Relaxed point defects in SmPdTl (P-62m)

Each is one defect in a periodic cell, named by the atoms that it adds and removes. Nearby atoms may have rearranged, and its site needn't be the most stable one. Unless it was free, the lattice is the bulk crystal's, which may come from another functional.

One interstitial H atom (HPd6Sm6Tl6), relaxed in r2SCAN with the lattice free:
19
Lattice="0 0 7.7474 3.9381 6.8209 0 -7.8761 0 0" pbc="T T T"
Pd 0.08 4.445 1.832
Tl -6.746 1.703 1.896
Pd -3.858 2.171 1.916
Tl -2.82 4.906 1.896
Tl 1.929 6.725 1.896
Sm -1.471 2.691 3.824
Sm -5.502 3.979 3.824
Pd -3.858 6.719 3.824
Sm -0.664 6.665 3.824
Pd -3.858 2.171 5.731
Tl -6.746 1.703 5.751
Pd 0.08 4.445 5.815
Tl -2.82 4.906 5.751
Tl 1.929 6.725 5.751
Sm -1.533 2.639 7.697
Sm -5.426 3.951 7.697
H 0.08 4.445 7.697
Pd -3.858 6.719 7.697
Sm -0.677 6.745 7.697
